Relaxed structures from a DFT study of these cases:
- tetrakis(dimethylamido)molybdenum adsorbed on methylated amorphous SiO2 (a model of SiOCH), with 2.8 Si-CH3 and 1.4 OH per nm²
- the reaction O-H* + Mo(NMe2)4 → O-Mo(NMe2)3* + HNMe2 (Mo(NMe2)4 = tetrakis(dimethylamido)molybdenum) on methylated amorphous SiO2 (a model of SiOCH), with 2.8 Si-CH3 and 1.4 OH per nm²

They can include metastable forms and reference structures, such as a clean host or a free molecule. Learned potentials proposed many of the starting structures, and made any amorphous part.

A slab (C10H37MoN3O56Si29), relaxed in r2SCAN+rVV10 with the first 34 atoms held:
136
Lattice="12.0481 0 0 -0.1842 12.0409 0 0 0 32.5" pbc="T T F"
H 6.495 8.504 6
H 1.397 2.37 6.221
H 5.891 4.253 6.189
H 11.44 11.547 6.236
O 0.269 11.59 6.618
O 0.771 2.226 6.933
O 8.161 3.645 7.092
H 10.634 4.226 7.212
Si 6.606 3.958 7.436
Si 6.571 8.685 7.449
Si 0.771 0.764 7.654
O 7.192 10.182 7.744
H 2.94 4.14 7.884
Si 9.444 3.98 8.027
O 5.941 2.668 8.148
O 7.549 7.546 8.092
O 5.076 8.57 8.086
O 2.237 0.405 8.21
O 6.488 5.182 8.481
O 9.145 0.083 8.704
O 11.695 0.874 8.784
O 9.067 5.368 8.81
O 3.884 10.753 8.875
O 9.703 2.679 8.951
Si 7.654 6.183 8.968
Si 7.948 10.878 9
Si 3.326 0.06 9.346
Si 10.2 1.178 9.301
Si 4.285 9.267 9.312
O 8.806 9.659 9.647
O 2.968 8.441 9.835
O 6.863 11.426 10.101
O 5.329 9.28 10.562
O 2.308 11.819 10.685
Si 3.018 4.3 9.333
O 3.025 5.895 9.467
O 4.476 1.162 9.663
Si 5.371 2.513 9.673
O 4.384 3.741 9.992
O 1.801 3.616 10.161
O 7.298 6.47 10.512
Si 2.854 7.023 10.579
O 6.537 2.626 10.821
O 10.321 1.08 10.903
Si 9.206 9.475 11.208
O 1.412 6.789 11.286
O 10.69 10.017 11.446
O 11.727 3.244 11.55
O 4.135 7.035 11.589
Si 1.295 3.319 11.674
O 9.018 7.962 11.722
Si 7.097 11.46 11.714
Si 10.471 2.311 11.945
O 9.048 3.144 11.885
Si 7.667 7.093 11.948
Si 4.967 8.406 11.919
Si 7.584 2.406 12.047
Si 2.005 0.304 12.129
O 7.933 0.84 12.065
O 8.181 10.345 12.093
O 1.982 1.939 12.217
O 0.308 11.856 12.311
O 6.407 7.971 12.52
O 1.663 4.578 12.662
Si 1.143 6.128 12.748
Si 11.441 10.611 12.746
O 5.869 11.257 12.746
O 3.971 9.257 12.863
O 7.976 5.949 13.022
O 0.328 9.377 13.214
O 11.67 6.16 13.322
O 2.733 11.63 13.263
O 10.768 1.794 13.431
O 7.091 2.742 13.558
O 1.913 7.169 13.75
H 9.23 3.883 13.755
O 10.389 11.206 13.837
Si 3.352 10.291 13.951
Si 1.132 8.504 14.312
Si 5.973 11.233 14.41
Si 10.354 0.653 14.516
O 9.19 4.298 14.627
Si 8.483 5.771 14.56
H 7.054 9.091 14.719
H 8.277 10.354 14.716
O 8.796 0.974 14.839
O 6.239 0.711 14.942
Si 7.41 1.834 14.917
Si 11.262 6.543 14.888
O 9.668 6.845 14.92
O 2.264 9.505 14.875
O 4.531 10.714 14.947
C 7.273 10.107 15.051
O 0.007 7.926 15.323
H 2.928 2.243 15.396
H 6.233 5.4 15.439
C 7.084 6.022 15.722
H 6.764 7.065 15.684
O 11.266 0.746 15.807
H 11.413 4.263 15.787
H 1.336 2.824 15.88
H 0.864 5.186 16.051
C 11.82 5.238 16.052
H 7.25 10.125 16.144
C 2.292 2.454 16.265
C 7.275 2.738 16.509
H 6.344 3.302 16.57
H 8.112 3.405 16.695
H 4.013 0.443 16.762
H 2.765 3.259 16.846
H 7.356 5.794 16.753
N 2.087 1.247 17.053
H 11.508 5.488 17.068
H 1.621 10.296 17.245
H 7.251 1.979 17.296
Mo 0.257 0.818 17.445
H 0.26 9.18 17.443
C 3.333 0.72 17.576
H 10.893 3.387 17.892
C 0.822 9.992 17.919
H 3.845 1.469 18.198
N -0.042 11.124 18.219
H 2.958 11.88 18.186
H 10.267 9.948 18.484
H 1.268 9.594 18.842
C 11.208 3.183 18.915
N 11.758 1.846 19.006
C 10.86 10.7 19.02
H 11.929 3.956 19.224
H 10.222 11.553 19.251
H 10.325 3.284 19.563
H 11.192 10.245 19.963
H 0.509 0.529 20.437
C 0.087 1.531 20.376
H 0.835 2.241 20.758
H 11.264 1.586 21.044

A slab (C10H37MoN3O56Si29), relaxed in r2SCAN+rVV10 with the first 34 atoms held:
136
Lattice="12.0481 0 0 -0.1842 12.0409 0 0 0 32.5" pbc="T T F"
H 6.495 8.504 6
H 1.397 2.37 6.221
H 5.891 4.253 6.189
H 11.44 11.547 6.236
O 0.269 11.59 6.618
O 0.771 2.226 6.933
O 8.161 3.645 7.092
H 10.634 4.226 7.212
Si 6.606 3.958 7.436
Si 6.571 8.685 7.449
Si 0.771 0.764 7.654
O 7.192 10.182 7.744
H 2.94 4.14 7.884
Si 9.444 3.98 8.027
O 5.941 2.668 8.148
O 7.549 7.546 8.092
O 5.076 8.57 8.086
O 2.237 0.405 8.21
O 6.488 5.182 8.481
O 9.145 0.083 8.704
O 11.695 0.874 8.784
O 9.067 5.368 8.81
O 3.884 10.753 8.875
O 9.703 2.679 8.951
Si 7.654 6.183 8.968
Si 7.948 10.878 9
Si 3.326 0.06 9.346
Si 10.2 1.178 9.301
Si 4.285 9.267 9.312
O 8.806 9.659 9.647
O 2.968 8.441 9.835
O 6.863 11.426 10.101
O 5.329 9.28 10.562
O 2.308 11.819 10.685
Si 3.015 4.298 9.33
O 3.011 5.893 9.465
O 4.472 1.164 9.661
Si 5.366 2.515 9.67
O 4.384 3.747 9.989
O 1.804 3.596 10.149
O 7.308 6.462 10.517
Si 2.848 7.022 10.577
O 6.531 2.626 10.813
O 10.322 1.088 10.902
Si 9.202 9.484 11.214
O 1.404 6.791 11.283
O 11.724 3.263 11.529
O 10.677 10.033 11.489
O 4.134 7.029 11.581
Si 1.295 3.313 11.663
O 9.02 7.969 11.719
Si 7.093 11.469 11.714
Si 10.461 2.34 11.92
O 9.033 3.162 11.857
Si 4.969 8.397 11.915
Si 7.577 2.413 12.036
Si 7.677 7.091 11.952
Si 2.003 0.293 12.133
O 7.933 0.848 12.062
O 8.17 10.348 12.097
O 1.964 1.928 12.214
O 0.314 11.832 12.337
O 6.408 7.961 12.517
O 1.682 4.574 12.64
Si 1.153 6.12 12.745
O 5.862 11.269 12.743
Si 11.422 10.617 12.799
O 3.976 9.244 12.865
O 8.008 5.967 13.038
O 11.691 6.122 13.348
O 0.257 9.362 13.309
O 2.737 11.613 13.26
O 10.747 1.837 13.408
O 7.075 2.755 13.542
O 1.922 7.173 13.733
H 9.219 3.877 13.766
O 10.39 11.257 13.887
Si 3.354 10.275 13.953
Si 1.128 8.478 14.348
Si 5.965 11.246 14.407
Si 10.341 0.726 14.517
O 9.161 4.278 14.643
Si 8.5 5.771 14.58
H 7.082 9.119 14.683
H 8.28 10.405 14.737
O 8.777 1.009 14.844
O 6.222 0.725 14.936
Si 7.383 1.859 14.911
Si 11.303 6.46 14.93
O 2.267 9.49 14.882
O 4.533 10.705 14.947
O 9.715 6.8 14.97
C 7.275 10.129 15.046
H 6.222 5.487 15.426
O 0.065 7.831 15.387
H 11.478 4.129 15.718
C 7.096 6.063 15.728
H 6.825 7.121 15.703
O 11.242 0.933 15.804
H 3.091 0.955 15.942
C 11.848 5.101 16.044
H 0.892 5.071 16.069
H 7.226 10.116 16.138
C 7.223 2.769 16.498
H 6.323 3.384 16.52
H 2.398 11.434 16.62
H 8.087 3.389 16.72
H 7.345 5.809 16.759
H 10.427 9.109 16.836
C 2.817 0.427 16.865
H 2.235 3.008 16.939
H 11.503 5.276 17.067
H 7.121 2.015 17.282
H 9.747 10.667 17.294
Mo 11.957 0.334 17.508
H 3.699 0.439 17.519
N 1.674 1.053 17.516
C 10.467 9.893 17.6
H 0.811 8.647 17.689
N 11.804 10.467 17.7
C 1.962 2.446 17.842
H 1.09 2.918 18.294
C 0.72 9.56 18.289
H 1.696 10.041 18.34
H 9.301 0.895 18.531
H 2.806 2.517 18.542
H 10.123 9.476 18.556
N 11.286 1.049 19.183
H 0.421 9.265 19.305
C 9.86 1.114 19.445
H 9.565 2.12 19.776
H 9.548 0.406 20.227
H 1.073 1.203 20.189
C 0.007 1.272 20.398
H 11.845 2.265 20.819
H 11.807 0.533 21.173

A slab (C12H44MoN4O56Si29), relaxed in r2SCAN+rVV10 with the first 34 atoms held:
146
Lattice="12.0481 0 0 -0.1842 12.0409 0 0 0 32.5" pbc="T T F"
H 6.495 8.504 6
H 1.397 2.37 6.221
H 5.891 4.253 6.189
H 11.44 11.547 6.236
O 0.269 11.591 6.618
O 0.771 2.226 6.933
O 8.161 3.645 7.092
H 10.633 4.226 7.212
Si 6.606 3.958 7.436
Si 6.571 8.685 7.449
Si 0.771 0.764 7.654
O 7.192 10.182 7.744
H 2.94 4.14 7.884
Si 9.444 3.98 8.027
O 5.941 2.668 8.148
O 7.549 7.546 8.092
O 5.076 8.57 8.086
O 2.237 0.405 8.21
O 6.488 5.182 8.481
O 9.145 0.083 8.704
O 11.695 0.874 8.784
O 9.067 5.368 8.81
O 3.884 10.753 8.875
O 9.703 2.679 8.951
Si 7.654 6.183 8.968
Si 7.948 10.878 9.001
Si 3.326 0.06 9.347
Si 10.2 1.178 9.301
Si 4.285 9.267 9.312
O 8.806 9.659 9.647
O 2.968 8.441 9.835
O 6.863 11.426 10.101
O 5.329 9.28 10.562
O 2.308 11.819 10.685
Si 3.017 4.296 9.328
O 3.023 5.892 9.455
O 4.472 1.162 9.66
Si 5.365 2.512 9.667
O 4.383 3.743 9.991
O 1.802 3.599 10.147
O 7.313 6.457 10.52
Si 2.851 7.019 10.568
O 6.536 2.619 10.802
O 10.323 1.091 10.904
Si 9.198 9.488 11.217
O 1.401 6.78 11.259
O 11.728 3.259 11.54
O 10.666 10.05 11.507
O 4.134 7.026 11.575
Si 1.3 3.312 11.663
O 9.023 7.971 11.718
Si 7.087 11.472 11.714
O 9.031 3.166 11.848
Si 10.457 2.343 11.923
Si 4.971 8.393 11.913
Si 7.578 2.415 12.028
Si 7.683 7.09 11.954
Si 2.004 0.292 12.134
O 7.934 0.848 12.073
O 8.157 10.344 12.098
O 1.971 1.927 12.211
O 0.313 11.839 12.353
O 6.41 7.954 12.515
O 1.692 4.575 12.635
Si 1.157 6.12 12.727
O 5.849 11.278 12.734
Si 11.402 10.64 12.821
O 3.982 9.239 12.866
O 8.022 5.972 13.047
O 11.699 6.117 13.339
O 2.742 11.606 13.252
O 10.719 1.855 13.423
O 0.217 9.379 13.354
O 7.061 2.773 13.523
O 1.925 7.19 13.696
H 9.213 3.873 13.817
Si 3.358 10.271 13.95
O 10.364 11.3 13.893
Si 1.129 8.477 14.344
Si 5.953 11.261 14.398
Si 10.299 0.758 14.539
Si 8.501 5.791 14.594
O 9.117 4.277 14.689
H 7.082 9.147 14.672
H 8.278 10.434 14.73
O 6.193 0.744 14.914
O 8.745 1.06 14.891
Si 7.335 1.894 14.906
Si 11.325 6.442 14.927
O 2.271 9.485 14.875
O 4.531 10.705 14.947
O 9.74 6.794 14.97
C 7.273 10.158 15.036
H 6.202 5.628 15.431
O 0.103 7.797 15.395
H 11.457 4.107 15.711
C 7.111 6.144 15.741
H 6.907 7.217 15.733
O 11.248 0.967 15.803
H 0.909 5.003 16.016
C 11.866 5.068 16.022
H 2.139 11.875 15.954
H 7.223 10.147 16.128
H 10.616 9.435 16.262
H 6.224 3.506 16.368
H 1.408 1.229 16.534
C 7.083 2.841 16.459
C 2.192 0.523 16.795
H 11.029 0.91 16.776
H 7.952 3.425 16.753
H 7.343 5.859 16.768
H 3.139 1.067 16.916
H 9.808 10.895 16.863
H 11.556 5.26 17.053
C 10.169 9.906 17.144
H 6.852 2.121 17.247
H 9.297 9.298 17.427
H 3.046 10.281 17.636
H -0.085 8.093 17.946
H 10.673 3.06 17.975
N 1.68 11.86 18.024
H 8.863 1.391 18.143
H 0.288 2.565 18.328
N 11.092 10.004 18.265
C 2.773 10.985 18.432
N 10.914 1.03 18.519
C 11.296 2.437 18.631
C 11.482 8.682 18.737
H 3.669 11.572 18.676
C 9.501 0.864 18.864
Mo -0.043 11.604 18.871
H 9.048 11.849 18.855
H 10.602 8.118 19.083
H 2.493 10.415 19.323
H 0.127 8.771 19.576
H 11.175 2.81 19.658
H 9.279 1.272 19.86
H 2.025 0.835 20.717
N 0.24 11.524 20.779
H 10.697 10.225 21.18
C 1.411 0.312 21.452
C 11.449 10.802 21.718
H 0.941 1.058 22.108
H 1.89 11.739 22.077
H -0.001 10.108 22.326
H 10.936 11.483 22.412
